Relaxed structures from a DFT study of these cases:
- C on O's site with added F near the interface of amorphous Al2O3 on amorphous InGaZnO4
- C on O's site near the interface of amorphous Al2O3 on amorphous InGaZnO4

They can include metastable forms and reference structures, such as a clean host or a free molecule. Learned potentials proposed many of the starting structures, and made any amorphous part.

A periodic cell (Al52CGa20In20O157Zn20, charge +3, net moment 1 μB), relaxed in r2SCAN:
270
Lattice="11 0 0 0 11 0 0 0 25.6374" pbc="T T T"
O 7.577 9.499 0.249
Ga 8.305 3.769 0.309
O 0.279 9.935 0.273
In 2.599 3.978 0.498
Zn 6.952 0.277 0.665
Zn 3.558 0.54 0.676
O 5.697 7.211 0.655
Ga 5.716 5.331 1.068
O 8.98 5.343 1.099
In 3.585 7.527 1.098
In 9.413 9.096 1.065
O 5.88 3.263 1.173
In 10.952 6.164 1.163
O 1.399 7.731 1.162
O 3.864 5.394 1.378
O 3.132 2.22 1.636
O 9.109 2.67 1.596
Zn 0.008 2.93 1.636
O 3.345 9.833 1.625
O 0.454 1.007 1.764
Zn 1.468 9.645 1.859
O 0.937 4.513 2.201
O 5.839 0.298 2.367
Ga 5.767 2.136 2.547
O 8.807 10.621 2.479
O 9.646 7.567 2.577
O 6.417 5.606 2.868
Zn 8.463 5.837 2.94
Ga 10.381 0.338 3.068
O 4.309 7.731 3.121
Ga 2.846 2.042 3.417
Zn 8.829 2.913 3.468
O 0.397 9.759 3.524
In 4.299 9.912 3.494
O 7.135 2.142 3.806
O 1.043 6.761 3.797
O 4.589 2.735 3.882
Zn 4.956 4.749 3.9
Ga 1.339 4.914 3.977
Ga 10.722 8.026 4.021
In 7.385 10.944 4.097
O 2.96 0.409 4.207
O 9.37 4.558 4.255
Zn 2.87 7.174 4.288
In 6.061 7.361 4.289
O 1.666 3.038 4.367
O 10.093 1.479 4.488
O 6.024 9.431 4.535
O 3.206 5.238 4.601
O 7.947 6.929 5.034
Zn 1.623 10.244 5.001
O 2.966 8.88 5.176
Ga 5.768 2.472 5.422
O 6.164 4.292 5.499
O 8.707 10.05 5.523
Zn 0.092 2.957 5.589
O 6.651 0.964 5.919
O 0.824 4.876 5.909
In 8.282 5.003 5.938
O 10.678 8.181 5.853
O 5.13 6.887 6.16
In 2.775 4.005 6.323
In 9.779 0.533 6.446
O 4.187 2.344 6.588
In 8.652 8.234 6.635
Zn 0.275 6.504 6.712
O 0.845 10.757 6.723
In 3.878 8.295 6.947
O 9.732 2.617 7.027
Zn 2.729 0.895 7.083
O 1.513 2.477 7.127
Zn 5.7 5.386 7.261
O 9.389 6.289 7.387
O 4.212 10.407 7.398
In 6.386 10.772 7.533
O 1.759 7.609 7.603
O 7.403 4.4 7.774
Ga 0.795 9.21 7.752
O 7.044 8.823 7.92
O 4.005 4.56 7.994
O 8.434 0.401 8.11
In 8.058 2.522 8.471
Ga 4.455 2.59 8.467
O 6.08 1.704 8.639
O 10.136 9.049 8.601
In 0.205 3.024 8.687
Zn 8.51 5.501 9.001
O 4.165 8.272 9.061
O 3.278 1.162 9.173
O 1.943 9.712 9.275
Ga 3.871 10.189 9.282
O 5.93 6.023 9.382
O 10.864 1.187 9.639
O 9.411 3.805 9.613
Zn 2.238 7.619 9.58
In 6.246 8.061 9.709
Ga 4.369 5.176 9.789
O 1.665 3.888 9.875
In 9.313 10.892 9.931
Zn 1.513 0.386 10.069
Ga 10.069 7.93 10.11
O 4.509 3.36 10.218
O 8.406 7.084 10.184
O 5.572 10.254 10.185
O 0.544 6.922 10.406
Zn 6.124 1.209 10.556
O 8.051 1.496 10.594
O 3.25 6.317 10.763
Ga 2.837 2.797 10.904
O 9.825 9.402 11.29
In 1.22 5.248 11.538
In 9.229 2.884 11.603
O 2.062 1.297 11.65
O 3.4 9.291 11.844
Zn 7.968 6.417 11.964
Ga 4.068 7.457 12.003
O 5.908 7.773 12.005
O 5.14 1.281 12.191
O 10.915 3.741 12.289
O 2.84 4.035 12.266
Zn 4.951 10.371 12.283
O 8.124 4.596 12.362
O 5.242 5.067 12.578
O 10.036 1.188 12.855
Ga 0.872 1.223 13.04
Ga 9.84 9.03 13.108
O 8.345 7.858 13.217
C 5.64 4.291 13.354
O 0.547 8.29 13.41
Ga 2.286 9.131 13.37
Ga 5.782 2.178 13.611
O 0.81 5.589 13.646
O 3.189 7.339 13.555
Ga 6.634 8.346 13.732
O 7.593 2.407 13.886
Zn 3.049 3.419 13.928
O 6.162 10.129 13.918
O 1.518 10.766 13.946
Al 0.128 4.036 14.074
Al 7.962 4.175 14.057
O 1.205 2.58 14.265
Al 0.679 6.99 14.635
O 9.507 9.992 14.611
In 9.18 1.101 14.794
O 9.525 3.867 14.83
O 7.46 5.613 14.995
O 3.142 9.263 15.107
O 5.743 7.617 15.232
O 5.243 1.495 15.288
Al 3.624 7.517 15.374
O 4.095 5.738 15.493
O 10.191 7.23 15.546
Al 6.098 10.919 15.541
Al 1.973 10.446 15.713
O 3.14 3.427 15.802
Al 5.803 5.773 15.838
O 1.939 6.847 15.819
O 0.739 4.27 16.044
Al 9.86 8.979 16.045
O 7.712 0.351 16.149
Al 1.317 2.497 16.142
Al 8.632 6.524 16.078
Al 2.462 5.142 16.159
O 2.266 1.044 16.311
O 10.527 1.913 16.321
O 8.206 8.282 16.361
O 0.482 9.668 16.396
Al 4.648 2.743 16.473
O 5.826 4.075 16.613
Al 9.801 3.571 16.688
O 5.514 9.783 16.745
Al 6.529 8.272 16.936
O 8.091 2.789 17.208
O 8.928 5.136 17.155
O 6.682 6.405 17.342
O 3.97 7.701 17.328
Al 7.301 4.317 17.597
O 2.728 10.188 17.679
Al 7.863 1.131 17.757
O 2.537 5.218 17.912
Al 4.204 9.348 17.867
O 4.292 1.976 17.968
O 1.515 2.6 18.062
Al 0.98 9.589 18.123
Al 2.621 1.062 18.186
Al 2.758 6.903 18.385
O 10.3 3.503 18.495
O 6.463 0.538 18.647
O 1.385 7.956 18.596
O 10.2 9.102 18.589
O 9.326 0.801 18.704
Al 1.163 4.327 18.699
O 6.742 8.527 18.703
O 0.882 0.238 18.848
Al 10.873 1.807 18.763
O 0.102 5.746 18.879
Al 7.204 6.809 19.147
Al 9.445 5.053 19.246
O 7.47 4.734 19.304
O 8.94 6.839 19.316
Al 10.7 7.441 19.297
Al 5.118 1.517 19.519
O 4.553 9.362 19.644
Al 9.474 10.308 19.671
Al 6.376 9.977 19.823
O 3.339 0.889 19.905
O 3.471 6.753 19.989
O 5.958 6.394 20.338
O 1.88 4.258 20.38
O 0.449 1.941 20.491
O 6.002 2.811 20.465
O 7.99 10.206 20.523
Al 0.981 0.21 20.755
Al 6.156 4.632 20.8
Al 4.857 7.769 20.774
O 2.054 9.765 20.85
O 5.572 0.361 20.902
O 9.781 4.716 20.96
O 0.107 7.476 21.022
Al 3.753 10.458 20.983
Al 2.96 5.49 21.102
O 10.438 10.407 21.099
Al 1.309 3.018 21.527
O 6.222 8.785 21.455
O 4.391 4.58 21.644
Al 6.617 1.67 21.84
Al 1.662 8.189 21.795
Al 0.066 5.796 21.853
O 3.625 8.305 22.02
O 1.839 6.309 22.19
Al 7.6 9.632 22.156
O 8.28 2.359 22.265
O 7.195 4.876 22.302
Al 8.875 4.213 22.413
O 2.704 2.474 22.529
O 1.01 0.49 22.553
O 0.451 4.012 22.665
O 3.872 10.954 22.779
Al 4.159 3.386 22.933
Al 10.608 10.263 22.895
O 6.998 0.119 23.023
O 9.07 9.098 23.006
O 5.62 2.409 23.14
O 9.784 5.953 23.113
Al 2.478 0.871 23.332
O 0.771 8.881 23.294
O 5.031 6.474 23.577
Al 6.584 5.791 23.704
Al 4.149 7.944 23.65
Al 9.284 7.482 23.78
Al 5.358 10.86 23.757
Al 8.721 1.74 23.886
O 10.013 0.55 24.21
O 9.328 3.558 24.222
O 7.583 7.194 24.204
O 5.369 9.154 24.262
Al 0.111 3.96 24.357
O 4.083 3.516 24.697
O 2.837 8.07 24.791
O 2.152 0.538 24.987
Al 5.73 2.674 25.025
Al 1.055 8.42 25.03
O 6.707 4.639 25.093
O 5.208 0.838 25.25
O 7.513 1.975 25.189
O 1.015 5.174 25.233
O 10.277 7.683 25.248
Al 6.564 8.25 25.21
O 0.61 2.6 25.36
Al 0.453 0.766 25.521

A periodic cell (Al52CGa20In20O157Zn20, charge +3, net moment 1 μB), relaxed in r2SCAN:
270
Lattice="11 0 0 0 11 0 0 0 25.6374" pbc="T T T"
O 7.57 9.502 0.249
Ga 8.288 3.769 0.319
O 0.269 9.937 0.266
In 2.581 3.964 0.505
O 5.669 7.203 0.619
Zn 6.943 0.279 0.681
Zn 3.557 0.535 0.68
Ga 5.695 5.327 1.069
O 8.97 5.342 1.094
In 3.569 7.527 1.098
In 9.405 9.099 1.068
O 5.872 3.263 1.178
In 10.947 6.157 1.156
O 1.389 7.731 1.151
O 3.842 5.394 1.361
O 3.123 2.208 1.65
O 9.093 2.668 1.601
Zn 10.988 2.924 1.639
O 3.329 9.837 1.638
O 0.439 1.003 1.761
Zn 1.455 9.645 1.857
O 0.935 4.499 2.181
O 5.815 0.296 2.366
O 8.79 10.625 2.471
Ga 5.75 2.134 2.554
O 9.629 7.558 2.558
O 6.404 5.606 2.858
Zn 8.452 5.827 2.939
Ga 10.366 0.334 3.069
O 4.31 7.73 3.107
Ga 2.833 2.027 3.434
Zn 8.821 2.903 3.481
O 0.375 9.747 3.509
In 4.275 9.908 3.515
O 1.036 6.746 3.748
O 7.125 2.132 3.8
O 4.576 2.724 3.894
Zn 4.963 4.741 3.917
Ga 1.325 4.903 3.967
Ga 10.707 8.001 3.999
In 7.373 10.947 4.101
O 9.367 4.556 4.25
O 2.932 0.403 4.255
Zn 2.864 7.15 4.258
In 6.061 7.361 4.28
O 1.641 3.031 4.362
O 10.085 1.475 4.485
O 6.015 9.431 4.533
O 3.198 5.222 4.58
O 7.942 6.918 5.028
Zn 1.584 10.191 5.008
O 2.946 8.849 5.156
Ga 5.752 2.468 5.445
O 6.168 4.282 5.497
O 8.698 10.05 5.518
Zn 0.089 2.963 5.609
O 10.658 8.158 5.816
O 6.668 0.979 5.933
O 0.824 4.894 5.899
In 8.295 4.997 5.946
O 5.115 6.854 6.127
In 2.773 4.01 6.319
In 9.771 0.534 6.443
O 4.175 2.338 6.591
In 8.653 8.229 6.624
Zn 0.272 6.52 6.718
O 0.845 10.751 6.732
In 3.874 8.259 6.925
Zn 2.733 0.889 7.001
O 9.732 2.611 7.028
O 1.509 2.499 7.136
Zn 5.702 5.369 7.257
O 4.258 10.348 7.324
O 9.387 6.293 7.405
In 6.396 10.765 7.529
O 1.74 7.63 7.617
O 7.417 4.38 7.766
Ga 0.821 9.252 7.833
O 7.064 8.818 7.932
O 3.997 4.536 7.989
O 8.436 0.395 8.108
In 8.046 2.506 8.478
Ga 4.38 2.558 8.515
O 10.132 9.061 8.61
O 6.044 1.719 8.669
In 0.213 3.036 8.702
O 3.263 1.067 9.034
Zn 8.499 5.479 9.016
O 4.161 8.26 9.042
Ga 3.878 10.18 9.203
O 5.912 6.019 9.291
O 1.947 9.718 9.335
O 9.414 3.784 9.617
Zn 2.244 7.603 9.585
O 10.894 1.191 9.652
In 6.254 8.038 9.707
Ga 4.36 5.181 9.762
O 1.601 3.963 9.945
In 9.351 10.884 9.925
Zn 1.601 0.489 10.055
Ga 10.023 7.931 10.105
O 8.387 7.053 10.216
O 5.519 10.227 10.201
O 4.341 3.368 10.254
O 0.522 6.965 10.424
Zn 6.129 1.156 10.565
O 8.054 1.453 10.565
O 3.281 6.333 10.752
Ga 2.736 3.013 11.15
O 9.816 9.385 11.298
In 9.285 2.778 11.59
In 0.987 5.289 11.57
O 2.137 1.366 11.664
O 5.767 4.725 12.027
Zn 8.076 6.377 12.049
Ga 4.089 7.495 11.954
O 5.922 7.778 11.98
O 3.339 9.237 11.952
O 5.125 1.28 12.174
O 0.029 3.541 12.281
Zn 4.88 10.397 12.302
O 8.444 4.588 12.363
O 2.596 4.238 12.505
O 10.078 1.067 12.808
Ga 0.92 1.271 13.038
C 5.355 4.2 13.012
Ga 9.823 9.071 13.117
O 8.361 7.867 13.26
Ga 2.172 9.137 13.392
Ga 5.808 2.224 13.546
O 0.508 8.259 13.531
O 3.395 7.069 13.561
O 7.64 2.334 13.703
O 0.364 5.633 13.656
Ga 6.628 8.337 13.708
Zn 3.66 5.069 13.767
O 6.124 10.114 13.9
Al 8.082 4.058 13.985
O 1.542 10.783 13.953
Al 0.163 3.939 14.063
O 1.093 2.483 14.363
O 9.547 10.03 14.623
O 7.02 5.204 14.653
In 9.264 1.158 14.786
O 9.558 3.591 14.836
Al 0.515 6.938 14.771
O 3.083 9.164 15.06
O 5.285 1.573 15.236
O 5.799 7.61 15.244
Al 3.636 7.49 15.406
Al 6.104 10.975 15.488
O 4.129 5.718 15.582
O 1.953 6.729 15.721
Al 2.019 10.462 15.708
O 3.099 3.461 15.83
Al 5.877 5.716 15.835
O 10.242 7.313 15.927
O 7.728 0.372 16.088
Al 1.458 2.503 16.114
O 0.689 4.261 16.097
Al 9.899 9.109 16.09
Al 2.416 5.059 16.239
O 2.377 1.029 16.33
Al 4.594 2.766 16.448
O 0.532 9.741 16.426
O 10.625 1.84 16.527
O 8.27 8.505 16.553
Al 9.896 3.528 16.679
O 5.505 9.822 16.696
O 5.777 4.093 16.78
Al 8.84 6.793 16.939
Al 6.548 8.339 16.866
O 8.913 5.024 17.042
O 8.133 2.703 17.24
O 6.856 6.462 17.234
O 3.997 7.689 17.323
Al 7.336 4.193 17.58
Al 7.88 1.048 17.736
O 2.789 10.159 17.684
Al 4.271 9.34 17.888
O 4.35 1.933 17.951
O 2.533 5.227 17.973
O 1.589 2.606 18.078
Al 1.063 9.595 18.135
Al 2.679 1.065 18.192
Al 2.833 6.887 18.421
O 10.329 3.492 18.519
Al 10.896 1.754 18.601
O 1.456 7.935 18.572
O 10.298 9.095 18.637
O 6.488 0.467 18.651
O 9.337 0.728 18.69
Al 1.172 4.285 18.732
O 6.622 8.474 18.687
O 0.938 0.235 18.838
O 8.942 6.86 18.837
O 0.099 5.731 18.874
Al 7.131 6.761 19.088
Al 9.462 4.986 19.199
O 7.501 4.782 19.26
Al 10.815 7.442 19.25
Al 5.159 1.497 19.504
O 4.544 9.357 19.681
Al 9.498 10.278 19.681
Al 6.374 9.952 19.837
O 3.383 0.887 19.915
O 3.501 6.738 20.034
O 5.971 6.378 20.349
O 0.434 1.944 20.431
O 6.039 2.815 20.446
O 1.849 4.266 20.422
O 8.008 10.078 20.5
Al 0.96 0.235 20.737
Al 6.145 4.617 20.826
Al 4.863 7.762 20.823
O 2.024 9.772 20.837
O 5.623 0.362 20.909
O 9.703 4.833 20.935
O 0.071 7.479 20.992
Al 3.732 10.449 20.989
Al 2.947 5.479 21.134
O 10.426 10.429 21.12
Al 1.259 2.99 21.525
O 6.214 8.77 21.493
O 4.385 4.559 21.648
Al 6.632 1.677 21.837
Al 0.039 5.814 21.843
Al 1.644 8.21 21.801
O 3.599 8.338 22.027
O 1.807 6.323 22.187
Al 7.605 9.623 22.168
O 8.291 2.373 22.265
O 7.19 4.873 22.312
Al 8.887 4.229 22.425
O 1.006 0.52 22.541
O 2.664 2.503 22.55
O 0.335 3.985 22.629
O 3.87 10.978 22.77
Al 4.146 3.37 22.939
Al 10.604 10.283 22.904
O 7.022 0.125 23.025
O 9.072 9.098 23.021
O 5.613 2.397 23.132
O 9.776 5.965 23.12
Al 2.471 0.884 23.335
O 0.764 8.895 23.29
O 5.025 6.501 23.5
Al 6.566 5.798 23.706
Al 4.143 7.969 23.652
Al 5.363 10.882 23.746
Al 9.27 7.486 23.798
Al 8.711 1.745 23.891
O 10.011 0.56 24.211
O 9.307 3.566 24.241
O 7.568 7.198 24.206
O 5.363 9.174 24.259
Al 0.092 3.954 24.352
O 4.074 3.509 24.7
O 2.829 8.078 24.788
O 2.147 0.533 24.986
Al 5.723 2.677 25.031
Al 1.046 8.423 25.03
O 6.679 4.641 25.088
O 5.202 0.843 25.247
O 7.501 1.977 25.191
O 1.007 5.17 25.209
Al 6.552 8.262 25.211
O 10.271 7.685 25.251
O 0.608 2.599 25.354
Al 0.449 0.767 25.526

A periodic cell (Al52CGa20In20O157Zn20, charge +3, net moment 1 μB), relaxed in r2SCAN:
270
Lattice="11 0 0 0 11 0 0 0 25.6374" pbc="T T T"
O 7.566 9.497 0.248
Ga 8.292 3.759 0.306
O 0.263 9.93 0.267
In 2.586 3.967 0.499
O 5.679 7.205 0.634
Zn 6.93 0.271 0.668
Zn 3.539 0.537 0.666
Ga 5.701 5.327 1.059
O 8.971 5.333 1.088
In 3.572 7.526 1.096
In 9.402 9.094 1.06
O 5.86 3.261 1.169
In 10.944 6.155 1.152
O 1.388 7.728 1.154
O 3.848 5.392 1.368
O 3.116 2.207 1.647
O 9.094 2.663 1.597
Zn 10.992 2.92 1.634
O 3.325 9.843 1.639
O 0.438 0.996 1.761
Zn 1.451 9.644 1.853
O 0.928 4.499 2.192
O 5.82 0.296 2.371
Ga 5.748 2.135 2.545
O 8.794 10.611 2.485
O 9.63 7.555 2.557
O 6.407 5.606 2.856
Zn 8.451 5.823 2.927
Ga 10.367 0.334 3.071
O 4.31 7.736 3.109
Ga 2.833 2.03 3.432
Zn 8.822 2.906 3.472
O 0.379 9.749 3.514
In 4.277 9.916 3.51
O 7.122 2.142 3.795
O 1.037 6.751 3.766
O 4.577 2.731 3.888
Zn 4.957 4.747 3.9
Ga 1.325 4.907 3.97
Ga 10.707 8.006 3.997
In 7.374 10.952 4.098
O 9.367 4.556 4.249
O 2.938 0.411 4.263
Zn 2.864 7.16 4.26
In 6.06 7.366 4.277
O 1.651 3.035 4.373
O 10.085 1.475 4.494
O 6.012 9.439 4.543
O 3.2 5.23 4.585
O 7.941 6.928 5.027
Zn 1.587 10.2 5.007
O 2.95 8.859 5.159
Ga 5.76 2.479 5.43
O 6.166 4.294 5.495
O 8.679 10.064 5.548
Zn 0.089 2.965 5.609
O 10.657 8.173 5.817
O 6.684 0.999 5.93
O 0.824 4.894 5.905
In 8.29 5.006 5.937
O 5.125 6.868 6.137
In 2.774 4.008 6.314
In 9.773 0.539 6.457
O 4.183 2.343 6.588
In 8.652 8.231 6.622
Zn 0.28 6.531 6.707
O 0.85 10.759 6.736
In 3.88 8.275 6.924
Zn 2.74 0.896 7.003
O 9.738 2.618 7.043
O 1.514 2.5 7.143
Zn 5.706 5.376 7.254
O 4.266 10.365 7.335
O 9.393 6.3 7.391
In 6.414 10.771 7.51
O 1.747 7.641 7.614
O 7.421 4.398 7.769
Ga 0.822 9.258 7.832
O 7.062 8.825 7.926
O 4.003 4.541 7.989
O 8.439 0.409 8.134
In 8.052 2.525 8.485
Ga 4.4 2.566 8.501
O 10.145 9.083 8.633
O 6.058 1.718 8.661
In 0.216 3.037 8.711
Zn 8.521 5.502 9.003
O 4.167 8.268 9.044
O 3.278 1.086 9.059
Ga 3.89 10.192 9.211
O 5.918 6.024 9.322
O 1.961 9.725 9.333
O 9.415 3.808 9.634
Zn 2.252 7.619 9.583
O 10.893 1.197 9.659
In 6.252 8.051 9.698
Ga 4.359 5.183 9.757
O 1.645 3.929 9.935
Zn 1.593 0.482 10.049
In 9.343 10.907 9.957
Ga 10.048 7.961 10.132
O 8.399 7.09 10.19
O 5.53 10.232 10.218
O 4.397 3.368 10.251
O 0.533 6.961 10.41
Zn 6.129 1.176 10.555
O 8.053 1.494 10.598
O 3.276 6.329 10.757
Ga 2.791 2.956 11.121
O 9.813 9.41 11.333
In 1.072 5.28 11.535
In 9.242 2.85 11.627
O 2.118 1.347 11.669
O 3.375 9.233 11.947
Zn 8.023 6.449 11.995
Ga 4.098 7.476 11.976
O 5.938 7.753 12.002
O 5.738 4.744 12.143
O 5.161 1.285 12.189
O 10.998 3.601 12.277
Zn 4.914 10.396 12.298
O 8.367 4.668 12.419
O 2.668 4.178 12.468
O 10.037 1.127 12.865
Ga 0.896 1.3 13.044
C 5.309 4.186 13.1
Ga 9.828 9.091 13.167
O 8.353 7.89 13.263
O 0.542 8.281 13.447
Ga 2.18 9.196 13.356
Ga 5.817 2.209 13.585
O 0.578 5.63 13.627
O 3.385 7.041 13.569
Ga 6.628 8.353 13.74
Zn 3.575 5.046 13.817
O 7.618 2.472 13.851
O 6.132 10.123 13.915
O 1.514 10.808 13.951
Al 0.19 3.98 14.057
Al 8.12 4.178 14.066
O 1.105 2.523 14.352
Al 0.597 6.978 14.691
O 9.551 10.006 14.702
In 9.277 1.134 14.857
O 9.603 3.753 14.868
O 7.447 5.56 14.961
O 3.093 9.185 15.021
O 5.253 1.53 15.241
O 5.734 7.594 15.236
Al 3.634 7.509 15.411
Al 6.095 10.954 15.519
O 4.113 5.724 15.605
O 10.174 7.233 15.668
Al 2.009 10.453 15.704
O 3.093 3.482 15.819
O 1.951 6.769 15.756
Al 5.848 5.751 15.872
O 7.712 0.366 16.121
Al 1.443 2.522 16.113
O 0.705 4.279 16.135
Al 8.579 6.535 16.135
Al 9.868 8.993 16.172
O 2.346 1.036 16.314
Al 2.399 5.081 16.269
O 8.177 8.315 16.345
Al 4.584 2.761 16.418
O 0.544 9.643 16.377
O 10.6 1.874 16.49
O 5.843 4.06 16.61
Al 9.902 3.582 16.715
O 5.494 9.795 16.71
Al 6.521 8.299 16.917
O 8.917 5.101 17.141
O 8.135 2.743 17.222
O 6.732 6.431 17.311
O 3.955 7.703 17.335
Al 7.324 4.229 17.6
Al 7.865 1.095 17.748
O 2.761 10.167 17.654
O 4.335 1.972 17.94
Al 4.236 9.348 17.888
O 2.528 5.238 17.994
O 1.568 2.601 18.075
Al 1.026 9.583 18.094
Al 2.66 1.074 18.174
Al 2.769 6.913 18.438
O 10.321 3.503 18.53
O 10.177 9.085 18.472
O 6.469 0.5 18.643
Al 10.884 1.771 18.637
O 1.386 7.956 18.603
O 9.324 0.755 18.686
Al 1.144 4.302 18.735
O 6.708 8.523 18.689
O 0.899 0.212 18.816
O 0.091 5.744 18.869
Al 7.194 6.802 19.131
Al 9.439 5.049 19.238
O 7.462 4.732 19.288
O 8.93 6.846 19.284
Al 10.697 7.431 19.27
Al 5.137 1.51 19.497
Al 9.474 10.271 19.635
O 4.553 9.352 19.661
Al 6.377 9.968 19.832
O 3.371 0.879 19.881
O 3.469 6.758 20.035
O 5.954 6.389 20.328
O 0.443 1.92 20.433
O 1.846 4.261 20.416
O 6.009 2.806 20.454
O 8.002 10.16 20.51
Al 0.966 0.205 20.717
Al 6.151 4.625 20.796
Al 4.859 7.76 20.808
O 2.055 9.772 20.839
O 5.59 0.358 20.901
O 9.76 4.735 20.955
O 0.105 7.477 20.998
Al 3.751 10.458 20.98
Al 2.944 5.478 21.128
O 10.448 10.354 21.059
Al 1.265 2.985 21.518
O 6.222 8.777 21.468
O 4.383 4.564 21.644
Al 6.616 1.671 21.832
Al 0.054 5.796 21.841
Al 1.657 8.193 21.788
O 3.614 8.323 22.029
O 1.82 6.311 22.204
Al 7.603 9.627 22.155
O 8.275 2.358 22.261
O 7.189 4.871 22.298
Al 8.876 4.21 22.413
O 0.985 0.497 22.523
O 2.677 2.468 22.521
O 0.401 3.98 22.656
O 3.865 10.963 22.77
Al 4.14 3.364 22.925
Al 10.602 10.256 22.87
O 7.006 0.118 23.023
O 9.072 9.092 23.002
O 5.607 2.392 23.134
O 9.779 5.952 23.11
Al 2.454 0.862 23.316
O 0.769 8.886 23.285
O 5.028 6.489 23.538
Al 6.573 5.79 23.696
Al 4.142 7.955 23.654
Al 5.353 10.87 23.747
Al 9.276 7.476 23.778
Al 8.704 1.729 23.882
O 10.003 0.543 24.197
O 9.31 3.552 24.228
O 7.574 7.192 24.2
O 5.362 9.164 24.26
Al 0.095 3.947 24.355
O 4.066 3.504 24.69
O 2.83 8.076 24.793
O 2.133 0.525 24.972
Al 5.716 2.672 25.021
Al 1.044 8.419 25.023
O 6.686 4.635 25.084
O 5.194 0.836 25.248
O 7.498 1.97 25.188
O 1.006 5.161 25.224
O 10.27 7.679 25.242
Al 6.554 8.251 25.203
O 0.597 2.589 25.359
Al 0.436 0.758 25.514
